Relaxed structures: Pm-3n Mo3Si(100) on F-43m NiMnSb(111)

3 cells of Mo3Si(100) on 5 of NiMnSb(111), with [011] along [2-1-1]; the film is strained by +4.0% and +0.1% in the plane and −0.7% along its normal. The learned potential PET-MAD placed the film on the substrate, for up to three pairs of terminations. DFT then relaxed up to 6 Å on each side of the interface, with the rest of the substrate held and the rest of the film rigid, and the same atoms of each slab alone.

The interface (20 Mn, 45 Mo, 20 Ni, 20 Sb and 15 Si atoms), relaxed in r2SCAN+rVV10:
120
Lattice="0 7.185 0 -10.3707 -3.5925 0 0 0 38.4" pbc="T T F"
Sb -6.222 -1.198 7.285
Sb -8.296 2.395 7.285
Sb -4.148 2.395 7.285
Sb 0 2.395 7.285
Sb -2.074 5.987 7.285
Ni -8.296 -2.395 8.132
Ni -6.222 1.198 8.132
Ni -2.074 1.197 8.132
Ni -4.148 4.79 8.132
Ni 0 4.79 8.132
Mn -8.296 0 8.979
Mn -4.148 0 8.979
Mn 0 0 8.979
Mn -6.222 3.592 8.979
Mn -2.074 3.592 8.979
Sb -8.296 -2.395 10.672
Sb -6.222 1.198 10.672
Sb -2.074 1.197 10.672
Sb -4.148 4.79 10.672
Sb 0 4.79 10.672
Ni -8.296 0 11.519
Ni -4.148 0 11.519
Ni 0 0 11.519
Ni -6.222 3.592 11.519
Ni -2.074 3.592 11.519
Mn -6.222 -1.198 12.366
Mn -8.296 2.395 12.366
Mn -4.148 2.395 12.366
Mn 0 2.395 12.366
Mn -2.074 5.987 12.366
Sb -8.296 0 14.059
Sb -4.148 0 14.059
Sb 0 0 14.059
Sb -6.222 3.592 14.059
Sb -2.074 3.592 14.059
Ni -6.242 -1.192 14.908
Ni -8.312 2.402 14.934
Ni -4.138 2.39 14.879
Ni -2.055 5.988 14.929
Ni -0.001 2.383 14.951
Mn -4.149 4.81 15.619
Mn -6.227 1.214 15.729
Mn -8.291 -2.398 15.813
Mn -2.082 1.176 15.791
Mn -0.024 4.756 15.829
Sb -6.271 -1.142 17.444
Sb -4.132 2.462 17.381
Sb 0.001 2.302 17.478
Sb -8.399 2.404 17.451
Sb -2.026 6.022 17.499
Ni -4.159 4.92 18.072
Ni -6.297 1.298 18.278
Ni -10.329 1.021 18.547
Ni -2.095 1.195 18.496
Ni -8.385 -2.527 18.741
Mn -6.08 3.686 18.998
Mn -8.219 -0.146 19.101
Mn -4.299 0.357 19.091
Mn -2.289 3.718 19.143
Mn -0.103 6.889 19.318
Mo -7.963 2.233 20.209
Mo -0.395 2.245 20.215
Mo -4.282 5.43 20.391
Si -5.996 0.296 21.273
Mo -6.854 -2.371 21.424
Mo -10.31 1.231 21.386
Si -9.4 -3.231 21.498
Mo -3.362 1.203 21.49
Mo -5.113 2.922 21.518
Mo -1.657 6.603 21.497
Mo -8.543 -0.563 21.644
Si -2.509 3.873 21.565
Mo -7.7 2.09 22.636
Mo -0.777 2.106 22.643
Mo -4.273 5.693 22.712
Si -5.996 3.889 23.846
Mo -8.56 -2.403 23.902
Mo -6.84 -0.581 23.886
Si -9.472 0.337 23.886
Si -2.52 0.314 23.874
Mo -5.123 1.169 23.86
Mo -10.306 3.008 23.858
Mo -3.406 2.994 23.893
Mo -1.665 4.789 23.883
Mo -7.712 2.108 25.075
Mo -0.799 2.096 25.076
Mo -4.253 5.682 25.099
Mo -8.573 -0.591 26.276
Si -5.982 0.301 26.276
Mo -10.306 1.194 26.277
Mo -3.392 1.194 26.277
Mo -5.116 3.002 26.276
Si -9.439 3.894 26.276
Si -2.525 3.894 26.276
Mo -6.849 4.787 26.277
Mo -1.659 6.594 26.276
Mo -7.71 2.098 27.524
Mo -0.796 2.098 27.524
Mo -4.253 5.69 27.524
Mo -8.572 -2.403 28.623
Mo -6.851 -0.588 28.623
Si -9.438 0.303 28.641
Si -2.525 0.303 28.641
Mo -5.115 1.19 28.623
Mo -10.307 3.004 28.623
Mo -3.394 3.004 28.623
Si -5.981 3.896 28.641
Mo -1.658 4.782 28.623
Mo -7.708 2.097 30.065
Mo -0.795 2.097 30.065
Mo -4.251 5.69 30.065
Mo -8.529 -0.653 30.849
Mo -5.072 2.94 30.849
Mo -1.615 6.532 30.849
Mo -6.889 -2.34 30.851
Mo -10.346 1.252 30.851
Mo -3.432 1.252 30.851
Si -5.981 0.301 30.966
Si -9.438 3.893 30.966
Si -2.524 3.893 30.966

The strained slab of Pm-3n Mo3Si(100) alone (45 Mo and 15 Si atoms), relaxed in r2SCAN+rVV10:
60
Lattice="0 7.185 0 -10.3707 -3.5925 0 0 0 24" pbc="T T F"
Mo -4.248 -1.45 6.744
Mo -0.875 2.047 6.75
Mo -7.794 2.057 6.74
Si -6.037 0.29 7.679
Si -9.486 3.882 7.681
Si -2.575 3.88 7.689
Mo -6.9 -2.375 7.866
Mo -8.626 -0.638 7.863
Mo -10.361 1.213 7.864
Mo -3.444 1.206 7.863
Mo -5.157 2.962 7.867
Mo -1.711 6.562 7.86
Mo -7.76 2.088 9.013
Mo -0.85 2.087 9.023
Mo -4.304 5.678 9.018
Mo -8.627 -2.416 10.194
Mo -6.894 -0.596 10.195
Si -9.484 0.292 10.197
Si -2.577 0.29 10.206
Mo -5.168 1.175 10.194
Mo -10.355 2.998 10.195
Mo -3.443 3 10.196
Si -6.037 3.881 10.198
Mo -1.709 4.767 10.197
Mo -7.762 2.088 11.454
Mo -0.844 2.089 11.456
Mo -4.308 5.676 11.454
Mo -8.624 -0.602 12.612
Si -6.033 0.29 12.613
Mo -10.357 1.183 12.613
Mo -3.443 1.183 12.613
Mo -5.167 2.991 12.612
Si -9.49 3.883 12.613
Si -2.576 3.883 12.613
Mo -6.9 4.776 12.613
Mo -1.71 6.583 12.612
Mo -7.761 2.087 13.86
Mo -0.847 2.087 13.86
Mo -4.304 5.679 13.86
Mo -8.623 -2.414 14.959
Mo -6.901 -0.599 14.959
Si -9.489 0.292 14.977
Si -2.575 0.292 14.977
Mo -5.166 1.179 14.959
Mo -10.358 2.993 14.959
Mo -3.444 2.993 14.959
Si -6.032 3.885 14.977
Mo -1.709 4.771 14.959
Mo -7.759 2.086 16.401
Mo -0.845 2.086 16.401
Mo -4.302 5.679 16.401
Mo -6.94 -2.351 17.187
Mo -8.58 -0.664 17.185
Mo -3.483 1.241 17.187
Mo -5.123 2.929 17.185
Mo -0.026 4.834 17.187
Mo -1.666 6.521 17.185
Si -6.031 0.29 17.302
Si -9.488 3.882 17.302
Si -2.575 3.882 17.302

The interface (20 Mn, 45 Mo, 20 Ni, 20 Sb and 15 Si atoms), relaxed in r2SCAN+rVV10:
120
Lattice="0 7.185 0 -10.3707 -3.5925 0 0 0 38.4" pbc="T T F"
Sb -6.222 -1.198 7.007
Sb -8.296 2.395 7.007
Sb -4.148 2.395 7.007
Sb 0 2.395 7.007
Sb -2.074 5.987 7.007
Ni -8.296 -2.395 7.854
Ni -6.222 1.198 7.854
Ni -2.074 1.197 7.854
Ni -4.148 4.79 7.854
Ni 0 4.79 7.854
Mn -8.296 0 8.701
Mn -4.148 0 8.701
Mn 0 0 8.701
Mn -6.222 3.592 8.701
Mn -2.074 3.592 8.701
Sb -8.296 -2.395 10.394
Sb -6.222 1.198 10.394
Sb -2.074 1.197 10.394
Sb -4.148 4.79 10.394
Sb 0 4.79 10.394
Ni -8.296 0 11.241
Ni -4.148 0 11.241
Ni 0 0 11.241
Ni -6.222 3.592 11.241
Ni -2.074 3.592 11.241
Mn -6.222 -1.198 12.088
Mn -8.296 2.395 12.088
Mn -4.148 2.395 12.088
Mn 0 2.395 12.088
Mn -2.074 5.987 12.088
Sb -8.296 0 13.781
Sb -4.148 0 13.781
Sb 0 0 13.781
Sb -6.222 3.592 13.781
Sb -2.074 3.592 13.781
Ni -10.365 -1.197 14.605
Ni -2.088 6.003 14.629
Ni -6.209 -1.202 14.661
Ni -8.282 2.381 14.656
Ni -4.166 2.386 14.696
Mn -8.263 -2.421 15.486
Mn -6.233 1.157 15.545
Mn -2.087 1.235 15.539
Mn -0.006 4.819 15.48
Mn -4.149 4.76 15.553
Sb -10.289 -1.171 17.09
Sb -2.086 6.048 17.149
Sb -6.208 -1.229 17.238
Sb -8.266 2.364 17.22
Sb -4.28 2.28 17.305
Ni -8.21 -2.381 18.084
Ni -0.058 4.872 18.083
Ni -2.048 1.225 18.249
Ni -4.186 4.667 18.238
Mn -2.054 3.581 18.325
Ni -6.386 1.038 18.427
Mn -10.327 -3.491 18.559
Mn -4.029 -0.129 18.771
Mn -8.685 -0.042 19.052
Mn -6.218 3.503 19.07
Mo -6.63 -1.062 20.489
Si -0.682 1.621 20.521
Si -4.061 5.186 20.549
Mo -8.479 -2.863 20.623
Si -7.514 1.674 20.567
Mo -3.259 2.541 20.555
Mo -10.055 2.439 20.687
Mo -1.432 4.296 20.659
Mo -5.045 0.842 20.773
Mo -2.367 -0.18 21.454
Mo -9.262 -0.215 21.583
Mo -5.844 3.496 21.617
Si -7.534 -1.934 22.908
Mo -4.952 -1.052 22.931
Mo -6.695 0.744 22.95
Mo -1.501 2.528 22.922
Mo -3.233 4.346 22.935
Mo -10.146 -2.848 22.952
Si -4.027 1.659 22.964
Mo -8.409 2.524 22.98
Si -0.654 5.242 22.967
Mo -2.362 -0.16 24.022
Mo -9.281 -0.17 24.062
Mo -5.817 3.434 24.075
Mo -8.417 -2.85 25.319
Mo -6.683 -1.066 25.319
Mo -4.96 0.742 25.319
Si -7.548 1.634 25.32
Si -0.634 1.634 25.32
Mo -10.14 2.526 25.319
Mo -3.226 2.526 25.319
Mo -1.503 4.335 25.319
Si -4.091 5.227 25.32
Mo -9.277 -0.161 26.497
Mo -2.364 -0.161 26.497
Mo -5.82 3.431 26.497
Mo -10.14 -2.845 27.733
Si -7.544 -1.953 27.73
Mo -4.952 -1.069 27.733
Mo -6.683 0.748 27.733
Si -4.087 1.639 27.73
Mo -8.409 2.523 27.733
Mo -1.496 2.523 27.733
Mo -3.226 4.34 27.733
Si -0.63 5.232 27.73
Mo -9.272 -0.162 28.962
Mo -2.358 -0.162 28.962
Mo -5.815 3.431 28.962
Mo -8.399 -2.864 30.076
Mo -6.696 -1.045 30.079
Mo -4.942 0.729 30.076
Mo -10.153 2.547 30.079
Mo -3.239 2.547 30.079
Mo -1.485 4.321 30.076
Si -7.545 1.643 30.246
Si -0.631 1.643 30.246
Si -4.088 5.236 30.246
Mo -9.261 -0.162 31.243
Mo -2.347 -0.162 31.243
Mo -5.804 3.431 31.243

The strained slab of Pm-3n Mo3Si(100) alone (45 Mo and 15 Si atoms), relaxed in r2SCAN+rVV10:
60
Lattice="0 7.185 0 -10.3707 -3.5925 0 0 0 24" pbc="T T F"
Si -7.577 1.612 6.64
Si -0.664 1.612 6.64
Si -4.12 5.204 6.64
Mo -8.469 -2.899 6.787
Mo -6.684 -1.062 6.787
Mo -5.012 0.694 6.787
Mo -10.141 2.531 6.787
Mo -3.228 2.531 6.787
Mo -1.555 4.286 6.787
Mo -9.306 -0.185 7.555
Mo -2.392 -0.185 7.555
Mo -5.849 3.408 7.555
Mo -10.168 -2.862 9.025
Si -7.578 -1.98 9.014
Mo -4.987 -1.098 9.024
Mo -6.712 0.731 9.024
Si -4.121 1.613 9.014
Mo -8.444 2.494 9.024
Mo -1.53 2.494 9.024
Mo -3.255 4.323 9.025
Si -0.664 5.205 9.014
Mo -9.306 -0.184 10.107
Mo -2.392 -0.184 10.107
Mo -5.849 3.409 10.107
Mo -8.445 -2.873 11.387
Mo -6.711 -1.089 11.387
Mo -4.989 0.72 11.387
Si -7.577 1.612 11.387
Si -0.663 1.612 11.387
Mo -10.168 2.504 11.387
Mo -3.254 2.504 11.387
Mo -1.532 4.312 11.387
Si -4.12 5.205 11.387
Mo -9.306 -0.184 12.564
Mo -2.392 -0.184 12.564
Mo -5.849 3.409 12.564
Mo -10.168 -2.867 13.801
Si -7.572 -1.976 13.797
Mo -4.981 -1.092 13.801
Mo -6.711 0.725 13.801
Si -4.116 1.617 13.797
Mo -8.438 2.501 13.801
Mo -1.524 2.501 13.801
Mo -3.254 4.318 13.801
Si -0.659 5.209 13.797
Mo -9.3 -0.184 15.029
Mo -2.386 -0.184 15.029
Mo -5.843 3.408 15.029
Mo -8.427 -2.886 16.143
Mo -6.724 -1.067 16.146
Mo -4.97 0.706 16.143
Mo -10.181 2.525 16.146
Mo -3.268 2.525 16.146
Mo -1.513 4.299 16.143
Si -7.574 1.621 16.313
Si -0.66 1.621 16.313
Si -4.117 5.213 16.313
Mo -9.29 -0.184 17.311
Mo -2.376 -0.184 17.311
Mo -5.833 3.408 17.311
